Relaxed structures: R-3m SrCN2(01-12) on Fm-3m BaSe(100)

6 cells of SrCN2(01-12) on 6 of BaSe(100), with [4-1-3-1] along [011]; the film is strained by +3.1% and −3.2% in the plane and +0.5% along its normal. The learned potential PET-MAD placed the film on the substrate, for up to three pairs of terminations. DFT then relaxed up to 6 Å on each side of the interface, with the rest of the substrate held and the rest of the film rigid, and the same atoms of each slab alone.

The interface (36 Ba, 36 C, 72 N, 36 Se and 36 Sr atoms), relaxed in r2SCAN+rVV10:
216
Lattice="9.3468 0 0 0 14.0203 0 0 0 50.4" pbc="T T F"
Se 0.002 0.005 7.446
Se 4.675 0.005 7.446
Se 0.002 4.679 7.446
Se 4.675 4.679 7.446
Se 0.002 9.352 7.446
Se 4.675 9.352 7.446
Ba 2.339 2.341 7.468
Ba 7.012 2.341 7.468
Ba 2.339 7.014 7.468
Ba 7.012 7.014 7.468
Ba 2.339 11.687 7.468
Ba 7.012 11.687 7.468
Ba 0.003 0.005 10.698
Ba 4.677 0.005 10.698
Se 2.338 2.343 10.703
Se 7.012 2.343 10.703
Ba 0.003 4.679 10.698
Ba 4.677 4.679 10.698
Se 2.338 7.017 10.703
Se 7.012 7.017 10.703
Ba 0.003 9.352 10.698
Ba 4.677 9.352 10.698
Se 2.338 11.69 10.703
Se 7.012 11.69 10.703
Se 0 0 14.018
Se 4.673 0 14.018
Ba 2.337 2.337 14.018
Ba 7.01 2.337 14.018
Se 0 4.673 14.018
Se 4.673 4.673 14.018
Ba 2.337 7.01 14.018
Ba 7.01 7.01 14.018
Se 0 9.347 14.018
Se 4.673 9.347 14.018
Ba 2.337 11.684 14.018
Ba 7.01 11.684 14.018
Ba 0 0 17.323
Ba 4.673 0 17.323
Se 2.337 2.337 17.323
Se 7.01 2.337 17.323
Ba 0 4.673 17.323
Ba 4.673 4.673 17.323
Se 2.337 7.01 17.323
Se 7.01 7.01 17.323
Ba 0 9.347 17.323
Ba 4.673 9.347 17.323
Se 2.337 11.684 17.323
Se 7.01 11.684 17.323
Ba 7.02 2.333 20.596
Se 4.681 4.661 20.622
Se 9.307 4.703 20.646
Ba 2.354 6.984 20.631
Ba 6.972 7.04 20.647
Se 0.042 9.323 20.589
Se 4.633 9.376 20.59
Ba 7.048 11.668 20.618
Se 4.686 14.004 20.638
Se -0.001 0.005 20.709
Ba 2.315 2.335 20.668
Ba 2.315 11.715 20.663
Ba 0.087 9.283 23.834
Se 7.099 11.556 23.825
Ba 4.847 13.975 23.835
Se 2.318 2.321 23.904
Se 6.986 2.35 23.851
Ba 4.592 4.593 23.918
Ba 9.172 4.745 23.896
Ba 4.634 9.421 23.853
Se 2.396 6.938 23.965
Se 6.916 7.137 23.991
Ba 0.017 0.07 24.137
Se 2.333 11.774 24.168
N 0.365 8.982 26.649
N 3.752 4.433 26.731
N 8.073 4.73 26.703
N 4.692 9.322 26.677
N 6.476 13.732 26.661
Sr 7.086 2.26 26.985
C 7.122 12.745 27.029
N 0.242 1.975 27.07
C 4.112 3.314 27.091
C 7.371 5.655 27.133
Sr 4.086 6.887 27.097
C 0.924 7.966 27.073
Sr 7.203 9.108 27.079
C 0.867 0.937 27.206
C 4.118 10.265 27.228
Sr 1.034 11.404 27.227
Sr 1.183 4.361 27.291
N 7.763 11.769 27.419
Sr 4.025 13.691 27.438
N 1.484 13.902 27.365
N 4.473 2.204 27.471
N 1.478 6.97 27.52
N 6.68 6.53 27.648
N 3.565 11.165 27.848
N 7.043 2.545 29.623
N 6.959 9.45 29.637
N 3.919 7.18 29.682
N 0.712 4.754 29.781
N 0.766 11.78 29.815
N 3.852 0.112 29.914
Sr 7.481 5.105 30.001
Sr 1.27 0.28 30.096
C 7.551 1.535 30.108
Sr 4.483 2.603 30.125
Sr 1.342 7.26 30.12
Sr 4.403 9.704 30.086
Sr 7.567 11.961 30.065
C 1.295 3.764 30.214
C 4.424 6.168 30.159
C 7.539 8.499 30.158
C 1.309 10.77 30.245
C 4.448 13.141 30.324
N 8.054 0.515 30.581
N 1.9 2.769 30.604
N 4.93 5.146 30.621
N 1.862 9.748 30.647
N 8.129 7.547 30.66
N 5.051 12.143 30.697
N 1.443 0.06 32.667
N 4.558 2.397 32.667
N 7.674 4.733 32.667
N 1.443 7.07 32.667
N 4.558 9.407 32.667
N 7.674 11.743 32.667
Sr 8.266 0.322 33.241
C 5.153 1.491 33.242
Sr 2.035 2.659 33.241
C 8.268 3.827 33.242
Sr 5.15 4.995 33.241
C 2.037 6.164 33.242
Sr 8.266 7.332 33.241
C 5.153 8.501 33.242
Sr 2.035 9.669 33.241
C 8.268 10.838 33.242
Sr 5.15 12.006 33.241
C 2.037 13.174 33.242
N 5.746 0.584 33.818
N 8.861 2.921 33.818
N 2.63 5.257 33.818
N 5.746 7.594 33.818
N 8.861 9.931 33.818
N 2.63 12.268 33.818
N 8.437 0.084 35.801
N 2.206 2.42 35.801
N 5.321 4.757 35.801
N 8.437 7.094 35.801
N 2.206 9.431 35.801
N 5.321 11.767 35.801
Sr 5.913 0.346 36.376
C 2.8 1.514 36.377
Sr 9.029 2.683 36.376
C 5.916 3.851 36.377
Sr 2.798 5.019 36.376
C 9.031 6.188 36.377
Sr 5.913 7.356 36.376
C 2.8 8.525 36.377
Sr 9.029 9.693 36.376
C 5.916 10.861 36.377
Sr 2.798 12.029 36.376
C 9.031 13.198 36.377
N 3.393 0.608 36.952
N 6.509 2.945 36.952
N 0.278 5.281 36.952
N 3.393 7.618 36.952
N 6.509 9.955 36.952
N 0.278 12.291 36.952
N 6.069 0.196 39.008
N 9.185 2.533 39.008
N 2.954 4.87 39.008
N 6.069 7.206 39.008
N 9.185 9.543 39.008
N 2.954 11.88 39.008
Sr 3.503 0.365 39.549
C 0.384 1.54 39.481
Sr 6.619 2.702 39.549
C 3.499 3.876 39.481
Sr 0.388 5.039 39.549
C 6.615 6.213 39.481
Sr 3.503 7.375 39.549
C 0.384 8.55 39.481
Sr 6.619 9.712 39.549
C 3.499 10.886 39.481
Sr 0.388 12.049 39.549
C 6.615 13.223 39.481
N 0.926 0.545 39.953
N 4.042 2.881 39.953
N 7.158 5.218 39.953
N 0.926 7.555 39.953
N 4.042 9.892 39.953
N 7.158 12.228 39.953
N 3.509 0.319 42.219
N 6.625 2.656 42.219
N 0.394 4.993 42.219
N 3.509 7.329 42.219
N 6.625 9.666 42.219
N 0.394 12.003 42.219
Sr 0.934 0.498 42.519
Sr 4.05 2.835 42.519
Sr 7.165 5.171 42.519
Sr 0.934 7.508 42.519
Sr 4.05 9.845 42.519
Sr 7.165 12.181 42.519
C 7.2 1.616 42.571
C 0.969 3.953 42.571
C 4.084 6.29 42.571
C 7.2 8.626 42.571
C 0.969 10.963 42.571
C 4.084 13.3 42.571
N 7.769 0.586 42.885
N 1.538 2.923 42.885
N 4.654 5.26 42.885
N 7.769 7.596 42.885
N 1.538 9.933 42.885
N 4.654 12.27 42.885

The strained slab of R-3m SrCN2(01-12) alone (36 C, 72 N and 36 Sr atoms), relaxed in r2SCAN+rVV10:
144
Lattice="9.3468 0 0 0 14.0203 0 0 0 30.24" pbc="T T F"
N 6.369 0.057 7.125
N 0.136 2.39 7.12
N 3.257 4.727 7.122
N 6.375 7.068 7.129
N 3.252 11.738 7.129
N 0.138 9.403 7.164
C 0.709 1.355 7.424
C 3.827 3.69 7.425
C 6.945 6.029 7.426
C 0.713 8.361 7.443
C 3.823 10.701 7.427
C 6.94 13.04 7.427
Sr 3.859 0.141 7.467
Sr 6.974 2.481 7.463
Sr 0.747 4.813 7.464
Sr 3.864 7.149 7.467
Sr 6.973 9.492 7.473
Sr 0.743 11.829 7.473
N 7.52 4.982 7.748
N 1.293 7.311 7.745
N 1.287 0.31 7.753
N 4.402 2.642 7.751
N 4.399 9.653 7.75
N 7.517 11.993 7.752
N 3.851 0.162 10.025
N 6.968 2.499 10.021
N 0.736 4.836 10.023
N 3.849 7.172 10.026
N 6.959 9.509 10.031
N 0.735 11.85 10.031
Sr 1.275 0.343 10.413
Sr 4.393 2.676 10.412
Sr 7.508 5.013 10.411
Sr 1.274 7.352 10.409
Sr 4.387 9.688 10.412
Sr 7.506 12.023 10.414
C 7.511 1.5 10.489
C 1.281 3.838 10.49
C 4.396 6.174 10.491
C 7.508 8.511 10.493
C 1.278 10.849 10.494
C 4.395 13.184 10.491
N 4.947 5.173 10.949
N 8.06 7.51 10.947
N 8.059 0.5 10.95
N 1.831 2.839 10.95
N 1.826 9.847 10.95
N 4.943 12.184 10.95
N 1.409 0.085 12.986
N 4.524 2.421 12.986
N 7.64 4.758 12.986
N 1.409 7.095 12.986
N 4.524 9.431 12.986
N 7.64 11.768 12.986
Sr 8.232 0.347 13.561
C 5.119 1.516 13.562
Sr 2.001 2.683 13.561
C 8.235 3.852 13.562
Sr 5.116 5.02 13.561
C 2.003 6.189 13.562
Sr 8.232 7.357 13.561
C 5.119 8.526 13.562
Sr 2.001 9.694 13.561
C 8.235 10.862 13.562
Sr 5.116 12.03 13.561
C 2.003 13.199 13.562
N 5.712 0.609 14.137
N 8.828 2.946 14.137
N 2.596 5.282 14.137
N 5.712 7.619 14.137
N 8.828 9.956 14.137
N 2.596 12.292 14.137
N 8.403 0.108 16.12
N 2.172 2.445 16.12
N 5.287 4.782 16.12
N 8.403 7.119 16.12
N 2.172 9.455 16.12
N 5.287 11.792 16.12
Sr 5.879 0.371 16.695
C 2.766 1.539 16.696
Sr 8.995 2.707 16.695
C 5.882 3.876 16.696
Sr 2.764 5.044 16.695
C 8.998 6.213 16.696
Sr 5.879 7.381 16.695
C 2.766 8.55 16.696
Sr 8.995 9.717 16.695
C 5.882 10.886 16.696
Sr 2.764 12.054 16.695
C 8.998 13.223 16.696
N 3.36 0.633 17.271
N 6.475 2.969 17.271
N 0.244 5.306 17.271
N 3.36 7.643 17.271
N 6.475 9.979 17.271
N 0.244 12.316 17.271
N 6.036 0.221 19.328
N 9.151 2.558 19.328
N 2.92 4.895 19.328
N 6.036 7.231 19.328
N 9.151 9.568 19.328
N 2.92 11.905 19.328
C 0.35 1.564 19.8
C 3.465 3.901 19.8
C 6.581 6.238 19.8
C 0.35 8.574 19.8
C 3.465 10.911 19.8
C 6.581 13.248 19.8
Sr 3.469 0.39 19.868
Sr 6.585 2.727 19.868
Sr 0.354 5.064 19.868
Sr 3.469 7.4 19.868
Sr 6.585 9.737 19.868
Sr 0.354 12.074 19.868
N 0.893 0.57 20.272
N 4.008 2.906 20.272
N 7.124 5.243 20.272
N 0.893 7.58 20.272
N 4.008 9.916 20.272
N 7.124 12.253 20.272
N 3.475 0.344 22.538
N 6.591 2.681 22.538
N 0.36 5.018 22.538
N 3.475 7.354 22.538
N 6.591 9.691 22.538
N 0.36 12.028 22.538
Sr 0.9 0.523 22.838
Sr 4.016 2.859 22.838
Sr 7.132 5.196 22.838
Sr 0.9 7.533 22.838
Sr 4.016 9.87 22.838
Sr 7.132 12.206 22.838
C 7.166 1.641 22.89
C 0.935 3.978 22.89
C 4.05 6.315 22.89
C 7.166 8.651 22.89
C 0.935 10.988 22.89
C 4.05 13.325 22.89
N 7.736 0.611 23.204
N 1.504 2.948 23.204
N 4.62 5.284 23.204
N 7.736 7.621 23.204
N 1.504 9.958 23.204
N 4.62 12.294 23.204
